Relaxed structures from a DFT study of these cases:
- an O vacancy with added 2 H near the interface of amorphous Al2O3 on amorphous InGaZnO4
- an O vacancy near the interface of amorphous Al2O3 on amorphous InGaZnO4

They can include metastable forms and reference structures, such as a clean host or a free molecule. Learned potentials proposed many of the starting structures, and made any amorphous part.

A periodic cell (Al52Ga20H2In20O157Zn20, charge +4), relaxed in HSE06:
271
Lattice="11 0 0 0 11 0 0 0 25.6374" pbc="T T T"
O 7.517 9.467 0.242
O 0.235 9.918 0.213
Ga 8.27 3.703 0.333
In 2.548 3.963 0.497
Zn 6.856 0.255 0.591
O 5.588 7.191 0.578
Zn 3.512 0.576 0.679
Ga 5.667 5.318 1.021
O 8.932 5.313 1.001
In 9.376 9.066 0.989
In 10.904 6.141 1.113
In 3.514 7.476 1.117
O 1.364 7.72 1.138
O 5.87 3.253 1.173
O 3.824 5.352 1.401
O 0.387 0.992 1.729
O 3.115 2.227 1.689
O 9.058 2.682 1.695
Zn 10.971 2.949 1.7
O 3.235 9.927 1.694
Zn 1.376 9.627 1.825
O 0.887 4.588 2.184
O 5.765 0.305 2.294
Ga 5.654 2.13 2.541
O 9.608 7.531 2.473
O 8.777 10.521 2.476
O 6.335 5.686 2.788
Zn 8.364 5.791 2.818
Ga 10.32 0.335 3.026
O 4.194 7.76 3.122
Ga 2.802 2.124 3.477
O 0.327 9.756 3.485
In 4.107 9.955 3.541
Zn 8.725 2.878 3.586
Zn 4.812 4.808 3.815
O 1.016 6.798 3.834
O 7.001 2.013 3.859
O 4.549 2.786 3.896
Ga 10.634 7.992 3.941
In 7.301 10.879 3.919
Ga 1.285 4.949 4.013
O 1.42 3.048 4.156
O 9.193 4.623 4.203
In 5.967 7.424 4.219
Zn 2.83 7.178 4.404
O 2.882 0.558 4.479
O 9.964 1.418 4.457
O 5.854 9.541 4.518
O 3.115 5.224 4.692
O 7.818 7.11 5
Zn 1.396 10.229 5.067
O 2.87 8.986 5.152
O 6.165 4.523 5.324
Ga 5.869 2.703 5.441
Zn 0.205 2.874 5.599
O 10.426 8.229 5.721
O 8.181 10.255 5.768
In 8.249 5.223 5.901
O 0.77 4.969 5.966
O 5.002 7.061 6.09
In 9.586 0.629 6.433
O 7.12 1.7 6.352
Zn 3.068 1.157 6.475
O 4.377 2.592 6.63
In 8.499 8.313 6.623
In 2.657 4.28 6.685
Zn 0.177 6.675 6.746
O 0.488 10.754 6.656
O 9.773 2.741 6.92
In 3.933 8.598 6.868
O 1.626 2.453 7.044
Zn 5.553 5.467 7.06
O 4.385 10.715 7.272
O 9.266 6.452 7.404
In 6.609 10.989 7.444
O 1.67 7.85 7.608
O 7.274 4.653 7.689
O 7.021 9.009 8.023
Ga 0.833 9.49 7.951
In 7.936 2.704 8.147
O 4.1 4.714 8.078
O 8.574 0.564 8.312
In 0.051 3.182 8.534
Ga 4.626 2.934 8.568
O 6.141 1.815 8.758
O 4.08 8.55 8.926
O 10.293 9.185 8.919
Zn 8.31 5.668 9.099
O 2.038 10.352 9.076
Ga 3.876 10.591 9.109
O 1.311 4.582 9.181
Zn 2.447 7.457 9.398
O 3.521 1.639 9.479
O 9.147 3.724 9.555
O 6.376 6.354 9.78
In 6.03 8.377 9.751
O 10.858 1.569 9.888
Zn 1.647 0.998 9.983
In 9.497 10.959 10.093
O 5.404 10.464 10.188
Ga 10.361 7.947 10.334
O 5.023 3.607 10.379
O 9.194 6.596 10.534
Zn 6.327 1.258 10.575
Ga 5.122 5.382 10.69
O 3.502 6.377 10.694
O 1.006 7.233 10.731
In 1.385 5.15 11.132
O 8.126 1.161 11.169
Ga 3.711 2.528 11.305
In 9.41 2.872 11.47
O 9.776 9.376 11.456
O 2.374 1.259 11.767
O 3.073 9.28 11.775
Ga 3.916 7.571 12.04
O 5.634 8.396 11.967
O 5.087 1.484 12.128
O 2.883 3.991 12.082
Zn 4.678 10.382 12.097
Zn 9.028 5.76 12.254
O 10.706 4.407 12.356
O 7.954 4.134 12.523
O 10.373 1.272 12.611
O 5.236 5.89 12.582
H 7.928 1.245 12.65
Ga 1.166 1.242 13.068
Ga 1.818 9.035 13.066
Ga 6.464 7.19 13.209
O 8.275 7.458 13.18
Ga 9.503 8.862 13.183
Zn 3.575 5.007 13.538
O 0.243 8.106 13.48
O 7.722 1.513 13.629
O 2.84 7.427 13.581
Ga 5.884 1.427 13.778
O 1.523 10.613 13.992
O 5.412 10.691 14.016
O 1.522 5.162 14.143
Al 7.553 3.831 14.196
Al 10.968 4.158 14.226
O 0.844 2.492 14.358
Al 0.681 6.711 14.462
O 9.468 10.101 14.528
In 9.665 1.212 14.582
O 10.119 5.896 14.683
O 5.853 2.983 14.777
O 5.644 7.754 14.83
O 9.241 3.386 14.851
O 7.206 5.525 14.908
Al 5.131 9.436 15.136
O 4.065 5.758 15.338
O 3.378 9.238 15.273
Al 3.31 7.426 15.421
Al 8.716 6.227 15.749
Al 2.013 10.328 15.738
O 3.008 3.438 15.784
O 1.678 6.887 15.9
Al 2.131 5.033 15.993
Al 5.771 6.11 16.01
Al 1.379 2.442 16.119
Al 4.699 3.306 16.209
O 0.47 4.094 16.201
O 8.795 7.964 16.205
Al 9.713 9.498 16.195
O 2.316 0.944 16.298
O 0.475 9.655 16.426
O 10.519 1.686 16.511
Al 9.747 3.37 16.717
O 5.657 9.554 16.797
O 8.293 10.345 16.898
O 5.738 4.517 16.959
O 8.767 4.928 17.004
Al 7.307 8.745 17.149
H 5.314 1.246 17.215
O 7.942 2.488 17.186
O 6.756 6.921 17.264
O 3.884 7.525 17.255
O 4.832 2.029 17.517
Al 7.296 4.072 17.653
O 2.763 10.027 17.673
Al 8.001 0.84 17.849
O 2.432 5.138 17.769
Al 4.267 9.137 17.862
Al 2.477 0.865 18.137
O 1.536 2.498 18.059
Al 0.966 9.477 18.165
Al 2.702 6.761 18.359
O 10.219 3.397 18.523
Al 1.128 4.239 18.64
O 1.374 7.854 18.62
O 6.486 0.427 18.65
O 10.227 9.057 18.702
O 0.917 0.149 18.848
Al 10.873 1.723 18.752
O 9.365 0.761 18.939
O 0.07 5.647 18.852
O 7.184 8.69 18.905
Al 7.256 6.861 19.069
O 7.494 4.673 19.281
Al 9.435 4.964 19.294
O 8.968 6.731 19.319
Al 10.693 7.349 19.301
Al 5.267 1.503 19.45
O 3.562 0.887 19.567
O 4.656 9.257 19.616
Al 9.431 10.205 19.797
O 3.489 6.674 19.936
Al 6.437 9.963 19.947
O 1.875 4.217 20.328
O 6.002 6.411 20.252
O 6.044 2.791 20.425
O 0.512 1.866 20.476
O 7.988 10.369 20.733
Al 0.929 0.145 20.805
Al 6.179 4.637 20.756
Al 4.869 7.719 20.794
O 2.132 9.821 20.812
O 5.553 0.365 20.901
Al 3.816 10.504 20.887
O 9.802 4.645 20.991
O 0.127 7.411 21.019
Al 2.956 5.443 21.065
O 10.469 10.261 21.163
Al 1.308 3 21.499
O 6.225 8.786 21.5
O 4.402 4.548 21.594
Al 1.676 8.15 21.78
Al 6.621 1.66 21.859
Al 0.082 5.746 21.868
O 3.595 8.239 21.994
O 1.855 6.254 22.17
O 8.261 2.348 22.278
O 7.192 4.874 22.27
Al 7.57 9.64 22.277
Al 8.859 4.192 22.429
O 2.714 2.427 22.46
O 0.973 0.454 22.583
O 0.485 3.977 22.671
O 3.848 10.946 22.716
Al 4.139 3.377 22.907
Al 10.6 10.215 22.955
O 6.944 0.132 23.086
O 5.606 2.425 23.122
O 9.773 5.912 23.107
O 9.051 9.074 23.078
Al 2.46 0.849 23.311
O 0.788 8.837 23.276
O 5.03 6.472 23.482
Al 4.123 7.917 23.636
Al 6.559 5.763 23.678
Al 5.293 10.857 23.744
Al 9.256 7.428 23.78
Al 8.707 1.741 23.892
O 9.983 0.546 24.218
O 9.318 3.531 24.218
O 7.553 7.161 24.204
O 5.332 9.148 24.231
Al 0.096 3.943 24.354
O 4.03 3.507 24.675
O 2.833 8.045 24.8
O 2.129 0.556 24.97
Al 5.702 2.702 25.005
Al 1.046 8.385 25.013
O 6.635 4.601 25.054
O 5.148 0.856 25.215
O 7.494 1.977 25.193
O 1.003 5.167 25.205
O 10.267 7.652 25.219
Al 6.509 8.225 25.183
O 0.585 2.61 25.393
Al 0.426 0.775 25.51

A periodic cell (Al52Ga20H2In20O157Zn20, charge +3, net moment 1 μB), relaxed in HSE06:
271
Lattice="11 0 0 0 11 0 0 0 25.6374" pbc="T T T"
O 0.287 9.962 0.243
Ga 8.299 3.792 0.296
O 7.616 9.53 0.255
Zn 6.954 0.334 0.47
In 2.604 3.986 0.509
Zn 3.608 0.595 0.581
O 5.687 7.296 0.724
O 9.005 5.361 1.037
Ga 5.698 5.373 1.075
In 10.982 6.167 1.146
In 3.546 7.545 1.133
O 1.398 7.761 1.149
In 9.436 9.096 1.109
O 5.931 3.301 1.194
O 3.851 5.437 1.368
O 3.399 9.813 1.448
O 3.109 2.225 1.594
O 9.012 2.69 1.621
Zn 10.927 2.893 1.641
O 0.427 0.978 1.745
Zn 1.525 9.7 1.819
O 5.777 0.381 2.048
O 0.889 4.466 2.204
Ga 5.843 2.12 2.545
O 9.739 7.518 2.554
O 8.896 10.42 2.721
O 6.346 5.663 2.891
Zn 8.455 5.818 2.857
Ga 10.459 0.276 3.122
In 4.589 10.022 3.144
O 4.196 7.887 3.287
Ga 2.902 1.95 3.375
Zn 8.758 2.808 3.523
O 0.549 9.721 3.55
O 1.17 6.709 3.785
O 4.615 2.647 3.852
O 3.122 0.235 4.013
O 7.061 1.888 3.962
Zn 4.92 4.698 3.953
Ga 1.335 4.824 3.962
Ga 10.86 7.963 3.974
O 9.058 4.548 4.213
In 6.07 7.44 4.199
O 9.976 1.465 4.397
O 1.713 2.863 4.366
O 6.125 9.561 4.47
In 7.715 10.947 4.511
O 3.155 5.143 4.643
Zn 2.898 7.136 4.607
O 7.908 7.059 5.019
Zn 1.863 10.194 4.976
Ga 5.685 2.32 5.488
O 6.028 4.162 5.513
Zn 0.035 2.621 5.595
O 0.623 4.616 5.73
In 7.99 5.102 5.837
O 10.701 8.013 5.804
O 2.658 8.628 5.87
O 5.17 6.772 6.045
O 8.798 10.122 6.028
In 2.659 3.835 6.273
O 6.788 1.143 6.448
O 4.076 2.102 6.542
Zn 0.025 6.151 6.668
In 8.661 8.171 6.724
O 0.999 10.586 6.721
In 4.473 8.427 6.952
O 9.719 2.235 7.124
O 1.394 2.431 7.204
Ga 1.034 8.711 7.231
Zn 2.611 0.742 7.276
In 9.983 0.074 7.408
Zn 5.459 5.247 7.351
O 9.183 6.178 7.357
O 7.287 4.364 7.696
O 1.43 6.967 7.685
O 4.271 10.369 7.712
O 3.851 4.343 7.945
O 6.823 8.665 7.883
In 7.83 2.399 8.005
In 6.335 10.784 8.124
O 10.163 8.915 8.319
Ga 4.32 2.592 8.407
In 0.055 2.854 8.727
O 8.258 0.382 8.792
O 5.953 1.864 8.919
Zn 8.347 5.383 8.997
O 4.208 7.879 8.986
O 1.971 9.359 9.028
O 3.056 1.367 9.173
O 10.81 0.821 9.295
Zn 2.213 7.232 9.384
O 5.92 5.725 9.546
Ga 3.792 9.639 9.514
O 9.206 3.575 9.591
In 6.273 7.783 9.752
Ga 9.992 8.026 9.943
Zn 1.359 10.887 9.892
O 5.584 10.03 10.117
O 1.261 3.669 10.277
O 8.442 6.944 10.26
O 4.296 3.234 10.417
O 0.433 7.054 10.472
In 9.26 0.349 10.64
Ga 4.625 5.011 10.587
Ga 2.592 2.439 10.689
O 3.034 6.137 10.841
Zn 5.75 1.895 10.85
O 9.734 9.444 11.252
O 1.678 0.98 11.387
O 7.6 1.538 11.363
In 1.038 5.372 11.469
O 3.258 9.539 11.479
In 9.068 3.229 11.64
O 5.651 7.752 11.853
Zn 5.032 10.298 11.99
Zn 8.559 6.059 12.166
O 10.038 1.48 12.308
Ga 4.041 6.901 12.276
H 7.575 1.489 12.352
O 10.225 4.785 12.411
O 5.028 1.208 12.53
O 7.593 4.385 12.545
O 4.727 5.208 12.486
H 3.803 2.029 12.693
O 2.989 2.645 12.763
Ga 2.14 9.268 12.906
Ga 1.473 1.445 13.104
O 8.393 7.769 13.146
Ga 9.763 9.048 13.065
O 0.481 8.339 13.288
Ga 6.633 8.11 13.364
O 3.015 7.701 13.514
O 1.361 5.386 13.6
O 6.149 9.923 13.611
Zn 3.89 4.15 13.846
O 1.743 10.784 13.903
O 7.605 1.966 13.968
Ga 5.86 1.387 14.206
O 0.601 2.602 14.195
Al 10.799 4.489 14.227
Al 7.425 3.89 14.257
Al 0.747 6.922 14.32
In 9.63 1.465 14.443
O 9.619 10.311 14.398
O 5.559 3.206 14.825
O 9.23 3.689 14.845
O 10.169 6.23 14.754
O 5.582 7.789 14.903
O 7.239 5.591 15.017
Al 5.263 9.615 15.103
O 3.516 9.456 15.194
Al 3.487 7.583 15.35
O 4.072 5.857 15.396
O 2.99 3.612 15.655
O 1.802 6.98 15.703
Al 2.128 10.517 15.707
Al 8.719 6.402 15.807
Al 1.274 2.627 16.026
O 0.559 4.345 15.997
Al 2.281 5.239 16.025
Al 5.795 6.172 16.028
O 8.8 8.184 16.148
Al 9.77 9.712 16.105
O 2.27 1.178 16.159
O 0.551 9.828 16.335
O 10.514 1.917 16.422
Al 4.614 3.345 16.439
Al 9.709 3.541 16.704
O 5.76 9.691 16.761
O 8.354 10.549 16.823
O 5.715 4.604 17.067
O 8.834 5.124 17.084
Al 7.384 8.914 17.138
O 7.968 2.7 17.172
O 3.905 7.737 17.226
O 6.831 7.03 17.257
O 2.871 10.293 17.554
O 4.408 2.173 17.721
Al 7.318 4.266 17.692
Al 8.009 1.025 17.801
O 2.49 5.321 17.776
Al 4.335 9.348 17.811
Al 2.723 1.216 18.023
O 1.555 2.723 17.966
Al 1.034 9.707 18.089
Al 2.76 6.962 18.35
O 10.293 3.581 18.474
O 1.431 8.065 18.521
O 6.516 0.61 18.62
O 10.29 9.255 18.633
Al 10.954 1.893 18.716
Al 1.179 4.414 18.652
O 1.013 0.352 18.778
O 0.141 5.84 18.814
O 9.415 0.953 18.864
O 7.221 8.855 18.881
Al 7.309 7.025 19.071
Al 9.495 5.16 19.241
O 7.555 4.866 19.309
O 9.033 6.931 19.29
Al 10.762 7.552 19.256
Al 5.212 1.678 19.35
O 4.693 9.423 19.577
O 3.498 1.025 19.683
Al 9.498 10.405 19.735
O 3.516 6.84 19.925
Al 6.483 10.167 19.904
O 6.039 6.577 20.246
O 1.924 4.365 20.326
O 0.565 2.024 20.436
O 6.05 2.961 20.362
Al 1.033 0.288 20.717
Al 6.215 4.79 20.75
O 8.055 10.523 20.68
Al 4.913 7.897 20.756
O 2.188 9.9 20.794
O 5.597 0.534 20.857
O 9.859 4.809 20.942
Al 3.849 10.666 20.856
O 0.212 7.56 20.97
Al 2.999 5.601 21.061
O 10.546 10.419 21.092
Al 1.362 3.125 21.491
O 6.264 8.96 21.467
O 4.443 4.722 21.605
Al 6.641 1.824 21.782
Al 0.119 5.896 21.839
Al 1.739 8.284 21.773
O 3.666 8.302 22.012
O 8.308 2.474 22.214
O 1.883 6.375 22.174
Al 7.647 9.771 22.216
O 7.242 5.007 22.266
Al 8.922 4.324 22.387
O 1.051 0.585 22.509
O 2.765 2.57 22.472
O 3.9 0.043 22.681
O 0.496 4.078 22.656
Al 4.193 3.524 22.903
Al 10.67 10.333 22.883
O 7.006 0.24 23.046
O 9.11 9.167 23.011
O 5.675 2.598 23.075
O 9.811 6.052 23.069
Al 2.519 0.961 23.282
O 0.832 8.957 23.269
O 5.079 6.536 23.63
Al 6.625 5.848 23.711
Al 4.16 7.977 23.66
Al 5.357 10.905 23.677
Al 8.743 1.823 23.82
Al 9.297 7.551 23.786
O 10.029 0.617 24.153
O 9.347 3.634 24.185
O 7.605 7.251 24.234
Al 0.134 3.976 24.345
O 5.378 9.216 24.253
O 4.09 3.594 24.677
O 2.84 8.062 24.782
O 2.161 0.602 24.925
Al 5.746 2.768 24.977
Al 1.07 8.453 25.014
O 5.195 0.948 25.098
O 7.532 2.054 25.122
O 6.697 4.69 25.094
O 1.044 5.169 25.242
O 10.304 7.72 25.237
Al 6.556 8.297 25.227
O 0.568 2.615 25.368
Al 0.466 0.79 25.494

A periodic cell (Al52Ga20H2In20O157Zn20, charge +2), relaxed in HSE06:
271
Lattice="11 0 0 0 11 0 0 0 25.6374" pbc="T T T"
O 7.613 9.537 0.249
O 0.289 9.967 0.239
Ga 8.3 3.802 0.294
Zn 6.946 0.34 0.461
In 2.599 3.985 0.508
Zn 3.614 0.594 0.577
O 5.687 7.301 0.726
O 8.999 5.37 1.045
Ga 5.693 5.375 1.08
In 3.542 7.547 1.131
O 1.394 7.764 1.144
In 9.432 9.101 1.112
O 5.918 3.303 1.187
In 10.98 6.169 1.155
O 3.844 5.443 1.351
O 3.396 9.808 1.44
O 3.105 2.223 1.59
O 9.014 2.694 1.608
Zn 10.928 2.889 1.643
O 0.425 0.976 1.743
Zn 1.524 9.701 1.823
O 5.744 0.387 2.02
O 0.891 4.461 2.201
Ga 5.836 2.12 2.54
O 9.743 7.521 2.555
O 8.895 10.422 2.714
O 6.335 5.656 2.893
Zn 8.45 5.827 2.874
Ga 10.46 0.269 3.124
In 4.589 10.014 3.138
O 4.191 7.88 3.285
Ga 2.901 1.938 3.373
Zn 8.756 2.803 3.513
O 0.552 9.716 3.554
O 1.17 6.694 3.773
O 7.064 1.881 3.938
O 4.612 2.632 3.853
O 3.111 0.218 3.999
Zn 4.925 4.687 3.977
Ga 1.334 4.806 3.965
Ga 10.865 7.955 3.98
O 9.059 4.538 4.209
In 6.062 7.433 4.21
O 9.97 1.461 4.391
O 1.706 2.846 4.357
O 6.14 9.553 4.439
In 7.717 10.953 4.535
O 3.152 5.125 4.642
Zn 2.896 7.119 4.609
O 7.907 7.034 5.005
Zn 1.867 10.184 4.996
Ga 5.68 2.298 5.497
O 6.037 4.136 5.515
Zn 0.034 2.598 5.609
O 0.625 4.595 5.729
In 7.987 5.077 5.84
O 10.706 7.985 5.805
O 2.662 8.608 5.87
O 5.167 6.745 6.047
O 8.828 10.087 6.006
In 2.664 3.806 6.279
O 6.793 1.097 6.411
O 4.081 2.082 6.546
Zn 0.03 6.127 6.673
In 8.657 8.147 6.724
O 0.999 10.559 6.737
In 4.46 8.386 6.98
O 9.724 2.203 7.128
O 1.392 2.397 7.194
Zn 2.614 0.72 7.315
O 9.184 6.157 7.344
Ga 1.033 8.684 7.25
In 9.973 0.04 7.425
Zn 5.47 5.234 7.397
O 7.3 4.335 7.699
O 1.443 6.934 7.681
O 4.258 10.335 7.729
O 3.85 4.324 7.937
O 6.808 8.624 7.864
In 7.847 2.368 8.022
In 6.322 10.754 8.123
O 10.17 8.876 8.32
Ga 4.327 2.58 8.433
In 0.078 2.812 8.748
O 8.245 0.327 8.766
O 5.97 1.829 8.888
Zn 8.379 5.358 8.996
O 4.194 7.851 9.003
O 1.957 9.312 9.03
O 3.079 1.355 9.178
O 10.757 0.792 9.312
Zn 2.207 7.185 9.397
O 5.905 5.7 9.53
Ga 3.779 9.614 9.542
O 9.239 3.579 9.585
In 6.269 7.757 9.768
Zn 1.27 10.8 9.895
Ga 9.993 8.004 9.958
O 5.612 9.965 10.108
O 1.299 3.619 10.264
O 8.44 6.924 10.254
O 4.363 3.203 10.402
O 0.422 6.998 10.472
Ga 4.632 4.983 10.607
In 9.188 0.351 10.677
Ga 2.633 2.375 10.745
Zn 5.901 1.966 10.849
O 3.033 6.098 10.854
O 9.727 9.438 11.247
O 1.665 0.873 11.345
O 7.679 1.592 11.393
In 1.046 5.305 11.469
O 3.292 9.546 11.476
In 9.054 3.198 11.64
O 5.659 7.63 11.859
Zn 5.087 10.275 11.972
Zn 8.565 6.05 12.172
Ga 4.029 6.841 12.316
O 10.14 1.478 12.361
O 10.222 4.75 12.415
O 5.056 1.233 12.513
O 4.693 5.137 12.515
H 4.154 1.671 12.585
O 7.58 4.389 12.552
O 2.876 2.607 12.661
H 7.56 1.644 12.933
Ga 2.153 9.307 12.904
Ga 1.363 1.47 13.019
Ga 9.749 9.04 13.067
O 8.389 7.749 13.154
O 0.481 8.353 13.275
Ga 6.604 8.054 13.39
O 3.015 7.721 13.503
O 6.176 9.847 13.52
O 1.358 5.388 13.604
Zn 3.775 3.966 13.731
O 7.563 1.877 13.926
O 1.706 10.817 13.888
O 0.588 2.63 14.228
Al 10.792 4.484 14.231
Al 7.357 3.954 14.259
Al 0.761 6.937 14.306
O 9.608 10.312 14.401
Ga 5.739 1.302 14.497
In 9.668 1.464 14.465
O 10.175 6.234 14.745
O 5.621 3.242 14.842
O 9.177 3.672 14.846
O 5.553 7.828 14.935
O 7.231 5.65 15.013
Al 5.276 9.847 15.073
O 3.52 9.505 15.178
Al 3.538 7.642 15.333
O 4.069 5.893 15.427
O 2.997 3.632 15.62
O 1.819 7.022 15.686
Al 2.124 10.552 15.671
Al 8.726 6.426 15.79
Al 1.279 2.656 16.016
O 0.546 4.364 16.009
Al 2.323 5.287 15.987
Al 5.78 6.232 16.036
Al 9.769 9.723 16.107
O 2.26 1.202 16.168
O 8.803 8.198 16.154
O 0.55 9.857 16.329
O 10.508 1.933 16.45
Al 4.624 3.413 16.423
Al 9.706 3.564 16.701
O 5.761 9.693 16.761
O 8.355 10.571 16.82
O 5.72 4.656 17.08
O 8.831 5.149 17.073
Al 7.367 8.93 17.127
O 7.958 2.723 17.175
O 3.905 7.768 17.233
O 6.83 7.059 17.277
O 2.871 10.321 17.557
O 4.407 2.237 17.716
Al 7.318 4.299 17.689
Al 8.007 1.045 17.795
O 2.489 5.343 17.755
Al 4.338 9.376 17.79
Al 2.728 1.245 18.004
O 1.554 2.747 17.964
Al 1.045 9.732 18.073
Al 2.758 6.985 18.331
O 10.287 3.605 18.474
O 1.43 8.089 18.521
O 6.512 0.639 18.617
Al 1.177 4.44 18.624
O 10.291 9.274 18.625
Al 10.95 1.912 18.697
O 1.007 0.37 18.779
O 0.139 5.864 18.81
O 9.408 0.974 18.866
O 7.241 8.891 18.883
Al 7.315 7.062 19.071
Al 9.496 5.18 19.241
Al 10.765 7.577 19.249
Al 5.211 1.716 19.331
O 7.562 4.883 19.313
O 9.036 6.952 19.304
O 4.696 9.45 19.57
O 3.503 1.054 19.668
Al 9.492 10.42 19.723
O 3.514 6.859 19.913
Al 6.482 10.197 19.893
O 6.044 6.603 20.246
O 1.92 4.386 20.311
O 0.556 2.041 20.43
O 6.049 2.988 20.359
Al 1.025 0.305 20.706
Al 6.221 4.815 20.741
Al 4.908 7.922 20.741
O 8.053 10.553 20.68
O 2.191 9.923 20.793
Al 3.85 10.696 20.836
O 5.596 0.562 20.853
O 9.862 4.824 20.942
Al 2.997 5.62 21.046
O 0.215 7.578 20.967
O 10.541 10.428 21.085
Al 1.359 3.146 21.475
O 6.259 8.983 21.465
O 4.44 4.743 21.599
Al 6.637 1.847 21.771
Al 0.12 5.913 21.832
Al 1.741 8.301 21.765
O 3.664 8.307 22.008
O 8.305 2.49 22.211
O 1.883 6.387 22.168
Al 7.647 9.789 22.208
O 7.243 5.023 22.264
Al 8.924 4.338 22.383
O 1.045 0.596 22.504
O 2.763 2.582 22.458
O 3.898 0.056 22.669
O 0.498 4.089 22.653
Al 4.188 3.54 22.893
Al 10.668 10.344 22.875
O 7.007 0.254 23.047
O 9.106 9.177 23.005
O 5.674 2.619 23.068
O 9.812 6.067 23.065
Al 2.516 0.973 23.272
O 0.83 8.967 23.266
O 5.078 6.543 23.641
Al 6.623 5.856 23.712
Al 4.155 7.982 23.655
Al 5.355 10.911 23.663
Al 8.736 1.829 23.814
Al 9.294 7.564 23.783
O 10.025 0.625 24.149
O 9.347 3.644 24.182
O 7.603 7.259 24.233
Al 0.135 3.98 24.341
O 5.372 9.224 24.25
O 4.082 3.601 24.668
O 2.835 8.066 24.777
O 2.164 0.609 24.917
Al 5.74 2.776 24.97
Al 1.065 8.459 25.011
O 5.19 0.957 25.082
O 7.527 2.064 25.118
O 6.696 4.697 25.094
O 1.037 5.173 25.244
O 10.298 7.729 25.236
Al 6.55 8.304 25.224
O 0.57 2.619 25.363
Al 0.469 0.792 25.491
